Relaxed structures from a DFT study of these cases:
- an O vacancy near the interface of amorphous Al2O3 on amorphous In3GaZn2O8
- an O vacancy with 2 N in place of 2 O beside it near the interface of amorphous Al2O3 on amorphous In3GaZn2O8

They can include metastable forms and reference structures, such as a clean host or a free molecule. Learned potentials proposed many of the starting structures, and made any amorphous part.

A periodic cell (Al52Ga10In30N2O155Zn20, charge +1, net moment 1 μB), relaxed in r2SCAN:
269
Lattice="11 0 0 0 11 0 0 0 26.1985" pbc="T T T"
O 0.39 10.117 0.191
In 8.323 3.463 0.318
O 7.527 9.422 0.271
In 2.541 3.704 0.618
O 5.586 7.072 0.632
Zn 6.89 0.175 0.84
Zn 3.58 0.351 0.786
O 9.269 5.148 0.995
Ga 5.744 5.183 1.065
In 3.497 7.399 1.088
In 9.39 9.118 1.134
O 5.971 3.141 1.169
O 1.35 7.742 1.19
O 3.864 5.157 1.431
In 0.11 6.041 1.434
Zn 0.051 2.45 1.573
O 9.19 2.22 1.72
O 3.302 9.66 1.714
Zn 1.367 9.737 1.921
O 3.308 2.025 1.96
O 1.069 3.941 2.301
O 9.388 7.469 2.442
O 5.832 0.067 2.478
O 0.872 0.805 2.552
O 8.832 10.545 2.575
Zn 8.464 5.668 2.683
In 5.335 2.101 2.826
O 6.533 5.547 2.796
O 3.973 7.225 3.147
Zn 4.12 5.124 3.412
Ga 10.339 0.119 3.457
Ga 2.328 1.53 3.502
Zn 8.872 2.711 3.534
O 0.195 9.424 3.547
In 4.331 9.439 3.526
O 0.542 6.481 3.62
O 7.174 1.936 3.939
O 9.453 4.479 4.013
Ga 10.161 7.707 4.127
Zn 2.309 7.067 4.188
In 7.276 10.66 4.159
O 3.51 0.316 4.286
O 4.713 3.483 4.285
In 0.657 4.391 4.329
O 6.164 8.87 4.25
O 10.08 1.485 4.623
In 6.415 6.81 4.577
O 2.652 5.259 4.821
O 1.783 2.529 4.97
O 8.526 7.064 5.053
O 2.949 8.641 5.159
Zn 1.211 9.452 5.198
O 8.822 10.107 5.587
In 6.401 2.779 5.681
O 6.886 4.877 5.787
O 10.845 8.1 5.888
Zn 4.303 0.475 6.026
O 6.324 0.46 5.956
In 3.24 3.818 6.126
In 8.981 4.958 6.059
O 0.102 4.77 6.33
O 5.25 6.829 6.314
In 9.35 0.941 6.495
Zn 1.26 1.568 6.686
O 4.582 2.319 6.693
O 8.322 2.845 6.719
O 1.145 10.639 6.653
In 8.816 8.36 6.838
Zn 0.377 6.525 7.029
In 3.848 8.119 7.001
Zn 5.992 5.412 7.454
O 4.337 10.164 7.495
O 9.384 6.424 7.668
O 2.185 2.893 7.794
O 1.713 7.715 7.868
In 6.469 10.662 7.917
O 10.734 1.553 7.97
O 4.204 4.725 7.967
O 7.123 8.657 8.05
Ga 0.842 9.433 7.97
O 8.387 0.426 8.307
O 10.103 9.2 8.691
In 4.193 2.591 8.772
In 7.987 2.647 8.799
O 6.09 1.617 8.948
O 7.064 4.629 8.993
O 4.278 7.849 9.074
In 0.641 3.051 9.237
Zn 8.84 5.548 9.283
O 1.641 9.808 9.605
In 3.778 10.033 9.582
O 9.687 3.814 9.675
In 9.832 0.225 9.828
O 3.356 1.042 9.796
In 3.786 5.664 9.754
In 6.327 7.97 9.897
Zn 1.714 7.905 9.976
Ga 9.836 8.193 10.287
O 5.843 10.034 10.261
O 2.052 4.254 10.381
O 8.286 7.171 10.415
O 4.675 3.597 10.628
O 0.115 6.948 10.617
O 0.233 1.482 10.694
O 8.27 1.555 10.729
Zn 6.36 1.041 10.79
O 5.542 6.239 10.899
Zn 6.425 4.448 10.967
Zn 1.975 0.613 11.054
O 2.792 6.913 11.162
O 9.814 9.66 11.439
In 9.419 2.937 11.769
Ga 3.212 3.386 11.775
O 3.19 10.047 11.818
In 1.283 5.655 11.948
Zn 8.233 6.357 12.24
N 7.81 4.474 12.347
Zn 5.121 10.06 12.279
O 10.981 4.078 12.423
O 5.477 0.978 12.474
O 2.38 1.935 12.482
In 4.368 6.694 12.661
O 5.81 8.321 12.716
O 3.324 4.86 12.827
Ga 9.906 9.165 13.242
O 10.091 1.629 13.395
O 8.61 7.804 13.409
Ga 0.959 1.668 13.626
In 2.434 9.473 13.637
O 0.55 8.483 13.748
O 0.825 5.825 14.019
Ga 6.042 1.342 14.136
O 3.298 7.638 14.076
Al 0.006 4.319 14.163
Al 7.789 4.299 14.178
O 1.352 0.09 14.477
N 7.505 2.479 14.507
In 6.939 8.568 14.481
O 6.337 10.564 14.749
O 0.965 3.045 14.833
O 9.423 4.695 14.841
O 9.386 10.066 14.792
Al 0.713 7.215 15.005
O 7.17 5.662 15.223
In 9.169 1.174 15.268
O 2.978 9.444 15.745
O 10.128 7.338 15.832
O 5.238 1.58 15.886
Al 8.88 6.073 15.927
Al 3.572 7.68 15.913
O 5.586 7.737 15.918
O 4.022 5.864 15.979
Al 1.738 10.602 16.208
O 1.854 6.927 16.277
Al 9.68 9.05 16.262
Al 6.143 0.108 16.443
Al 5.704 5.878 16.371
O 2.929 3.535 16.471
O 8 8.488 16.526
Al 1.231 2.734 16.604
O 10.355 2.129 16.722
Al 2.476 5.244 16.664
O 7.846 0.412 16.854
O 1.982 1.167 16.898
Al 4.492 2.879 16.914
O 0.219 9.789 16.91
O 5.737 4.17 17.123
O 0.53 4.357 17.146
O 8.815 5.157 17.42
O 5.45 9.86 17.426
Al 9.778 3.624 17.507
Al 6.49 8.293 17.47
O 8.018 2.898 17.88
O 6.593 6.423 17.922
O 3.817 7.815 17.882
Al 7.226 4.467 18.083
O 2.545 10.301 18.268
Al 7.917 1.252 18.41
O 4.209 1.997 18.415
O 2.509 5.36 18.447
Al 4.036 9.454 18.388
Al 2.512 1.155 18.715
Al 0.787 9.665 18.665
O 1.383 2.601 18.831
Al 2.657 7.012 18.94
Al 1.083 4.432 19.072
O 6.451 0.605 19.177
O 1.272 8.042 19.162
O 6.801 8.563 19.226
O 10.128 3.523 19.293
O 10.105 9.128 19.282
O 9.301 0.928 19.445
O 10.986 5.778 19.516
O 0.731 0.229 19.61
Al 10.863 1.889 19.608
Al 7.18 6.833 19.676
O 7.465 4.791 19.846
Al 5.045 1.558 19.943
Al 10.631 7.48 19.939
Al 9.396 5.079 20.073
O 8.88 6.848 20.079
O 4.513 9.406 20.164
Al 6.366 9.998 20.31
Al 9.471 10.381 20.306
O 3.338 0.923 20.409
O 3.393 6.837 20.535
O 5.887 6.423 20.849
O 5.886 2.87 20.922
O 1.827 4.336 20.884
O 7.955 10.208 21.101
O 0.418 1.929 21.334
Al 6.079 4.679 21.297
Al 4.787 7.8 21.286
O 5.549 0.393 21.411
Al 0.924 0.21 21.512
Al 3.768 10.525 21.507
Al 2.93 5.525 21.61
O 2.065 9.856 21.581
O 0.14 7.453 21.652
O 9.743 4.7 21.77
O 10.39 10.409 21.791
O 6.151 8.783 21.959
Al 1.397 3.121 22.092
O 4.342 4.59 22.182
Al 6.413 1.74 22.254
Al 1.7 8.173 22.409
Al 0.151 5.784 22.582
O 3.624 8.286 22.603
O 8.111 2.143 22.703
Al 7.559 9.492 22.663
O 7.137 4.785 22.809
O 1.925 6.339 22.799
Al 8.697 3.874 22.927
O 2.785 2.412 22.982
O 0.705 4.09 23.325
O 3.959 10.91 23.336
O 1.007 0.433 23.48
Al 4.128 3.431 23.519
O 8.981 8.838 23.493
Al 10.445 9.959 23.476
O 5.57 2.393 23.681
O 7.024 10.949 23.658
Al 2.644 0.897 23.912
O 0.75 8.798 23.893
O 10.156 5.966 24.028
O 5 6.37 24.098
Al 8.332 1.183 24.233
Al 6.549 5.69 24.246
Al 4.114 7.829 24.216
Al 5.371 10.711 24.391
Al 9.286 7.362 24.504
O 9.79 0.268 24.585
O 9.284 3.517 24.565
O 7.572 7.035 24.849
O 5.356 9.01 24.841
Al 10.978 4.102 24.914
O 4 3.38 25.299
Al 0.489 0.698 25.352
O 2.8 8.001 25.36
O 2.321 0.779 25.6
Al 5.672 2.567 25.603
O 6.576 4.521 25.578
O 7.435 1.727 25.658
Al 1.013 8.426 25.657
O 5.167 0.722 25.841
O 0.353 2.445 25.811
Al 6.542 8.13 25.836
O 10.239 7.84 25.899
O 1.057 5.012 26.01

A periodic cell (Al52Ga10In30N2O155Zn20, charge +1, net moment 1 μB), relaxed in r2SCAN:
269
Lattice="11 0 0 0 11 0 0 0 26.1985" pbc="T T T"
O 0.342 10.062 0.209
O 7.531 9.45 0.263
In 8.255 3.475 0.399
O 5.552 7.124 0.642
In 2.549 3.701 0.652
Zn 6.911 0.209 0.816
Zn 3.6 0.322 0.787
O 9.227 5.146 1.015
Ga 5.73 5.231 1.052
In 3.47 7.41 1.094
In 9.389 9.093 1.098
O 5.973 3.16 1.165
O 1.319 7.709 1.17
O 3.854 5.171 1.427
In 0.077 6.018 1.416
Zn 0.05 2.404 1.617
O 9.188 2.206 1.735
O 3.283 9.639 1.727
Zn 1.352 9.708 1.933
O 3.294 2.004 1.956
O 1.064 3.916 2.306
O 5.827 0.071 2.447
O 9.399 7.464 2.42
O 0.869 0.777 2.572
O 8.839 10.514 2.577
Zn 8.453 5.676 2.717
In 5.33 2.096 2.809
O 6.518 5.565 2.774
O 3.956 7.21 3.155
Zn 4.115 5.119 3.417
Ga 10.33 0.088 3.478
Ga 2.324 1.519 3.516
In 4.311 9.42 3.54
Zn 8.872 2.694 3.557
O 0.532 6.463 3.608
O 0.203 9.404 3.564
O 7.164 1.927 3.93
O 9.44 4.469 4.019
Ga 10.163 7.699 4.115
In 7.264 10.659 4.138
Zn 2.29 7.058 4.195
O 6.157 8.871 4.234
O 3.498 0.297 4.288
O 4.686 3.464 4.266
In 0.637 4.384 4.332
O 10.079 1.465 4.637
In 6.399 6.813 4.563
O 2.635 5.248 4.819
O 1.767 2.513 4.991
O 8.518 7.065 5.027
O 2.937 8.627 5.165
Zn 1.202 9.449 5.229
O 8.799 10.115 5.594
In 6.368 2.776 5.664
O 6.862 4.874 5.703
O 6.293 0.455 5.937
O 10.835 8.092 5.879
Zn 4.277 0.448 6.032
In 3.195 3.822 6.146
In 8.947 4.949 6.07
O 0.077 4.761 6.327
O 5.24 6.841 6.308
In 9.322 0.952 6.511
Zn 1.243 1.562 6.717
O 4.535 2.306 6.675
O 8.288 2.836 6.71
O 1.207 10.627 6.696
In 8.812 8.356 6.821
Zn 0.355 6.516 7.031
In 3.813 8.086 7.02
Zn 5.976 5.41 7.402
O 4.341 10.128 7.504
O 9.381 6.434 7.66
O 2.139 2.912 7.843
O 1.718 7.695 7.847
O 4.163 4.731 7.949
In 6.468 10.645 7.886
O 10.721 1.524 7.999
Ga 0.862 9.42 8.007
O 7.117 8.644 8.056
O 8.357 0.438 8.312
In 4.167 2.56 8.747
O 10.1 9.228 8.665
In 7.903 2.689 8.809
O 7.072 4.655 8.811
O 6.048 1.57 8.939
O 4.214 7.813 9.128
In 0.614 3.011 9.304
Zn 8.765 5.534 9.254
O 1.673 9.732 9.641
In 3.787 10.046 9.589
O 9.662 3.812 9.72
In 9.81 0.238 9.823
O 3.313 1.03 9.786
In 3.881 5.593 9.797
In 6.315 7.936 9.886
Zn 1.886 7.828 9.952
Ga 9.821 8.207 10.235
O 5.83 9.997 10.296
O 0.141 6.981 10.446
O 8.293 7.161 10.412
O 4.628 3.556 10.563
O 2.028 4.206 10.563
O 0.236 1.439 10.733
O 8.235 1.546 10.72
Zn 6.344 1.001 10.778
O 5.587 6.237 10.951
Zn 1.99 0.623 11.1
O 2.772 6.717 11.263
O 9.782 9.643 11.42
Zn 6.037 4.345 11.652
In 9.299 2.927 11.816
In 1.002 5.666 11.796
O 3.196 10.07 11.84
Ga 3.271 3.401 11.88
Zn 8.123 6.327 12.204
Zn 5.123 10.075 12.308
O 5.502 0.997 12.495
O 2.383 1.966 12.537
O 10.81 4.118 12.466
N 7.761 4.447 12.474
In 4.365 6.674 12.744
O 5.741 8.328 12.786
O 4.291 4.572 12.909
Ga 9.883 9.123 13.217
O 10.067 1.59 13.394
O 8.573 7.775 13.379
Ga 0.928 1.647 13.632
O 0.551 8.433 13.637
In 2.421 9.471 13.632
O 0.979 5.755 13.936
O 3.193 7.591 14.099
Ga 6.072 1.357 14.162
Al 10.999 4.344 14.202
Al 7.822 4.311 14.306
O 1.329 0.069 14.487
In 6.944 8.562 14.482
N 7.544 2.474 14.577
O 0.958 3.042 14.814
O 9.379 10.008 14.794
O 6.378 10.566 14.771
O 9.452 4.754 14.938
Al 0.817 7.178 14.905
In 9.192 1.132 15.289
O 7.172 5.682 15.279
O 10.235 7.328 15.746
O 3.005 9.448 15.728
O 5.257 1.57 15.907
Al 3.561 7.676 15.937
O 5.594 7.739 15.921
O 4.015 5.871 15.992
Al 8.852 6.221 16.004
Al 9.755 8.992 16.239
Al 1.769 10.601 16.219
O 1.85 6.919 16.277
Al 5.693 5.869 16.383
Al 6.163 0.108 16.469
O 2.94 3.538 16.455
O 8.099 8.248 16.53
Al 1.247 2.738 16.592
O 10.375 2.142 16.711
Al 2.464 5.24 16.681
O 7.883 0.362 16.874
O 2.002 1.175 16.886
Al 4.498 2.88 16.915
O 0.246 9.788 16.904
O 5.739 4.166 17.126
O 0.561 4.377 17.105
O 5.483 9.832 17.424
Al 9.793 3.666 17.451
O 8.826 5.21 17.463
Al 6.519 8.256 17.473
O 8.033 2.914 17.828
O 6.56 6.415 17.947
O 3.807 7.815 17.885
Al 7.231 4.479 18.083
O 2.566 10.309 18.245
Al 7.933 1.276 18.396
O 4.212 2.015 18.422
Al 4.053 9.451 18.381
O 2.518 5.359 18.462
Al 2.524 1.169 18.713
Al 0.801 9.674 18.66
O 1.399 2.618 18.814
Al 2.657 7.013 18.958
O 6.451 0.633 19.139
Al 1.082 4.44 19.073
O 10.152 3.541 19.235
O 1.282 8.059 19.171
O 6.82 8.565 19.222
O 10.109 9.141 19.261
O 9.313 0.948 19.43
O 10.994 5.803 19.473
O 0.749 0.244 19.583
Al 10.871 1.906 19.582
Al 7.176 6.831 19.694
O 7.463 4.794 19.846
Al 10.627 7.492 19.926
Al 5.056 1.586 19.956
Al 9.401 5.085 20.011
O 8.882 6.854 20.064
O 4.516 9.409 20.154
Al 6.364 10.014 20.289
Al 9.468 10.395 20.283
O 3.334 0.942 20.408
O 3.382 6.841 20.558
O 1.804 4.353 20.906
O 5.886 6.432 20.869
O 5.892 2.879 20.953
O 7.951 10.238 21.074
O 0.421 1.935 21.311
Al 6.091 4.68 21.321
Al 4.785 7.81 21.304
O 5.557 0.41 21.378
Al 0.929 0.218 21.491
Al 3.775 10.545 21.487
Al 2.91 5.537 21.641
O 0.123 7.466 21.64
O 2.069 9.863 21.566
O 9.796 4.666 21.677
O 10.391 10.419 21.764
O 6.142 8.818 21.963
Al 1.363 3.132 22.102
O 4.33 4.607 22.205
Al 6.466 1.724 22.292
Al 1.68 8.181 22.401
Al 0.089 5.784 22.556
O 3.601 8.284 22.608
O 8.136 2.276 22.691
Al 7.535 9.581 22.658
O 7.15 4.857 22.829
O 1.864 6.332 22.82
O 2.75 2.431 23.01
Al 8.771 4.055 22.982
O 3.97 10.937 23.303
O 0.632 4.072 23.352
O 1.001 0.435 23.459
Al 4.117 3.431 23.523
O 8.942 8.891 23.487
Al 10.415 9.985 23.452
O 7.013 0.077 23.591
O 5.564 2.413 23.688
O 9.833 5.901 23.828
Al 2.639 0.883 23.899
O 0.718 8.812 23.88
O 4.961 6.404 24.12
Al 4.101 7.878 24.226
Al 8.475 1.437 24.253
Al 6.517 5.739 24.252
Al 9.208 7.377 24.448
Al 5.388 10.774 24.363
O 9.801 0.304 24.58
O 9.307 3.354 24.603
O 5.344 9.071 24.833
O 7.514 7.091 24.863
Al 0.03 3.865 24.97
O 3.979 3.376 25.309
Al 0.509 0.607 25.358
O 2.776 8.02 25.36
O 2.333 0.638 25.579
Al 5.66 2.575 25.597
O 6.564 4.566 25.583
Al 0.986 8.398 25.636
O 7.431 1.758 25.666
O 5.163 0.747 25.838
O 10.226 7.768 25.832
Al 6.507 8.184 25.845
O 0.426 2.333 25.861
O 0.996 4.937 26.001

A periodic cell (Al52Ga10In30N2O155Zn20, charge +1, net moment 1 μB), relaxed in r2SCAN:
269
Lattice="11 0 0 0 11 0 0 0 26.1985" pbc="T T T"
O 0.388 10.122 0.202
In 8.311 3.47 0.33
O 7.529 9.429 0.274
In 2.535 3.701 0.622
O 5.574 7.08 0.623
Zn 6.892 0.181 0.845
Zn 3.581 0.348 0.795
O 9.272 5.15 0.991
Ga 5.735 5.191 1.061
In 3.493 7.404 1.098
In 9.392 9.124 1.137
O 5.968 3.144 1.167
O 1.348 7.748 1.195
O 3.856 5.159 1.429
In 0.108 6.047 1.437
Zn 0.041 2.456 1.587
O 9.18 2.226 1.73
O 3.296 9.658 1.722
Zn 1.362 9.743 1.937
O 3.295 2.024 1.964
O 1.067 3.942 2.312
O 9.389 7.474 2.439
O 5.819 0.072 2.474
O 0.862 0.817 2.565
O 8.828 10.548 2.584
Zn 8.464 5.67 2.681
In 5.326 2.104 2.82
O 6.534 5.554 2.772
O 3.971 7.215 3.157
Zn 4.093 5.113 3.413
Ga 10.331 0.128 3.469
Ga 2.317 1.543 3.517
Zn 8.857 2.715 3.547
In 4.316 9.437 3.539
O 0.534 6.485 3.62
O 0.192 9.435 3.562
O 7.16 1.936 3.94
O 9.438 4.485 4.016
Ga 10.155 7.71 4.129
Zn 2.299 7.071 4.195
O 6.16 8.873 4.235
In 7.262 10.667 4.157
O 3.482 0.309 4.291
O 4.681 3.472 4.277
In 0.632 4.395 4.335
O 10.067 1.488 4.641
In 6.399 6.812 4.554
O 2.631 5.26 4.825
O 1.762 2.527 4.998
O 8.514 7.076 5.047
O 2.939 8.641 5.162
Zn 1.202 9.467 5.221
O 8.79 10.128 5.611
In 6.363 2.785 5.673
O 6.858 4.881 5.706
O 6.28 0.463 5.943
O 10.835 8.112 5.885
Zn 4.264 0.455 6.035
In 8.943 4.964 6.068
In 3.192 3.832 6.15
O 0.07 4.772 6.328
O 5.243 6.852 6.307
In 9.319 0.968 6.514
Zn 1.243 1.569 6.72
O 4.529 2.312 6.682
O 8.283 2.848 6.72
O 1.217 10.634 6.698
In 8.807 8.365 6.831
Zn 0.353 6.527 7.031
In 3.814 8.093 7.019
Zn 5.974 5.421 7.403
O 4.337 10.135 7.51
O 9.382 6.445 7.668
O 2.135 2.92 7.849
O 1.718 7.7 7.848
In 6.464 10.654 7.888
O 10.722 1.525 8.004
O 4.162 4.738 7.952
Ga 0.862 9.426 8.004
O 7.114 8.656 8.067
O 8.353 0.449 8.316
O 10.1 9.236 8.671
In 4.161 2.565 8.752
In 7.896 2.696 8.816
O 7.067 4.664 8.818
O 6.042 1.575 8.946
O 4.213 7.816 9.13
In 0.61 3.015 9.308
Zn 8.763 5.538 9.256
O 1.671 9.737 9.642
In 3.782 10.052 9.593
O 9.659 3.815 9.725
In 9.808 0.241 9.822
O 3.311 1.037 9.799
In 3.881 5.6 9.799
In 6.312 7.94 9.891
Zn 1.885 7.832 9.951
Ga 9.82 8.211 10.238
O 5.822 10 10.308
O 0.14 6.985 10.45
O 8.291 7.166 10.417
O 4.625 3.562 10.568
O 2.027 4.208 10.566
O 0.229 1.444 10.739
O 8.231 1.546 10.727
Zn 6.341 1.002 10.784
O 5.586 6.243 10.959
Zn 1.983 0.628 11.108
O 2.769 6.72 11.266
O 9.783 9.646 11.426
Zn 6.036 4.347 11.653
In 9.301 2.923 11.819
In 1 5.667 11.796
O 3.188 10.074 11.848
Ga 3.268 3.404 11.884
Zn 8.122 6.326 12.204
Zn 5.117 10.076 12.313
O 5.498 0.999 12.502
O 2.378 1.97 12.548
O 10.818 4.109 12.466
N 7.76 4.445 12.475
In 4.36 6.674 12.749
O 5.731 8.33 12.799
O 4.288 4.572 12.916
Ga 9.883 9.123 13.222
O 10.067 1.593 13.408
O 8.571 7.775 13.383
Ga 0.928 1.647 13.647
O 0.55 8.431 13.646
In 2.419 9.469 13.639
O 0.982 5.75 13.937
O 3.185 7.585 14.109
Ga 6.074 1.356 14.165
Al -0.001 4.34 14.201
Al 7.822 4.309 14.306
O 1.328 0.067 14.498
In 6.943 8.556 14.488
N 7.545 2.473 14.587
O 0.948 3.04 14.835
O 9.383 10.007 14.802
O 6.384 10.564 14.774
O 9.453 4.756 14.928
Al 0.823 7.171 14.908
In 9.192 1.131 15.302
O 7.173 5.675 15.287
O 3.002 9.442 15.737
O 10.238 7.319 15.751
O 5.257 1.565 15.911
Al 3.563 7.67 15.943
O 5.597 7.733 15.931
O 4.021 5.863 16
Al 8.86 6.206 16.004
Al 9.757 8.984 16.241
Al 1.764 10.593 16.228
O 1.851 6.907 16.285
Al 5.698 5.862 16.392
Al 6.164 0.101 16.468
O 2.937 3.529 16.469
O 8.102 8.247 16.536
Al 1.239 2.731 16.612
O 10.369 2.134 16.738
Al 2.473 5.234 16.689
O 7.878 0.359 16.887
O 1.993 1.165 16.901
Al 4.498 2.871 16.922
O 0.244 9.777 16.919
O 5.74 4.158 17.141
O 0.553 4.365 17.142
O 5.488 9.83 17.431
Al 9.791 3.654 17.49
O 8.825 5.195 17.462
Al 6.526 8.252 17.479
O 8.031 2.902 17.86
O 3.812 7.812 17.888
O 6.567 6.407 17.957
Al 7.235 4.47 18.095
O 2.567 10.295 18.258
Al 7.934 1.259 18.415
O 4.21 1.993 18.423
Al 4.06 9.446 18.391
O 2.522 5.354 18.469
Al 2.518 1.151 18.724
Al 0.802 9.661 18.675
O 1.397 2.605 18.831
Al 2.665 7.008 18.96
Al 1.091 4.432 19.087
O 6.458 0.611 19.169
O 1.285 8.043 19.18
O 6.834 8.558 19.228
O 10.142 3.53 19.281
O 10.119 9.129 19.29
O 9.314 0.933 19.452
O 10.998 5.783 19.521
O 0.754 0.235 19.6
Al 10.872 1.894 19.6
Al 7.188 6.825 19.699
Al 5.05 1.556 19.95
O 7.473 4.782 19.862
Al 10.639 7.481 19.953
Al 9.406 5.078 20.07
O 8.889 6.847 20.093
O 4.527 9.398 20.164
Al 6.377 9.994 20.311
Al 9.477 10.383 20.31
O 3.344 0.916 20.415
O 3.405 6.833 20.552
O 5.891 2.864 20.931
O 1.828 4.338 20.898
O 5.897 6.42 20.868
O 7.962 10.216 21.104
O 0.424 1.931 21.328
Al 6.087 4.671 21.309
Al 4.797 7.795 21.305
O 5.558 0.387 21.407
Al 0.934 0.214 21.51
Al 3.776 10.517 21.511
Al 2.935 5.522 21.625
O 2.069 9.854 21.58
O 0.144 7.454 21.664
O 9.755 4.694 21.767
O 10.401 10.413 21.789
O 6.163 8.784 21.961
Al 1.394 3.121 22.103
O 4.347 4.585 22.189
Al 6.423 1.729 22.263
Al 1.704 8.176 22.418
Al 0.153 5.783 22.592
O 3.629 8.298 22.609
O 8.118 2.151 22.701
Al 7.565 9.505 22.67
O 7.146 4.788 22.817
O 1.929 6.34 22.81
Al 8.706 3.882 22.932
O 2.784 2.41 22.986
O 0.704 4.088 23.338
O 3.965 10.915 23.335
O 1.009 0.435 23.479
Al 4.13 3.424 23.522
O 8.987 8.849 23.497
Al 10.453 9.97 23.477
O 5.572 2.388 23.685
O 7.028 10.969 23.654
Al 2.646 0.893 23.915
O 0.754 8.806 23.899
O 10.138 5.962 24.024
O 5.006 6.384 24.082
Al 8.348 1.209 24.24
Al 6.552 5.699 24.248
Al 4.118 7.839 24.224
Al 5.377 10.723 24.393
Al 9.286 7.369 24.506
O 9.796 0.277 24.589
O 9.285 3.496 24.571
O 5.363 9.021 24.84
Al 10.978 4.09 24.928
O 7.572 7.045 24.853
O 3.998 3.378 25.3
Al 0.493 0.697 25.363
O 2.802 8.008 25.366
O 2.324 0.768 25.602
Al 5.669 2.566 25.606
O 6.572 4.53 25.578
O 7.434 1.731 25.664
Al 1.015 8.433 25.663
O 5.165 0.726 25.846
O 0.365 2.444 25.824
Al 6.542 8.139 25.84
O 10.242 7.843 25.899
O 1.053 5.012 26.015
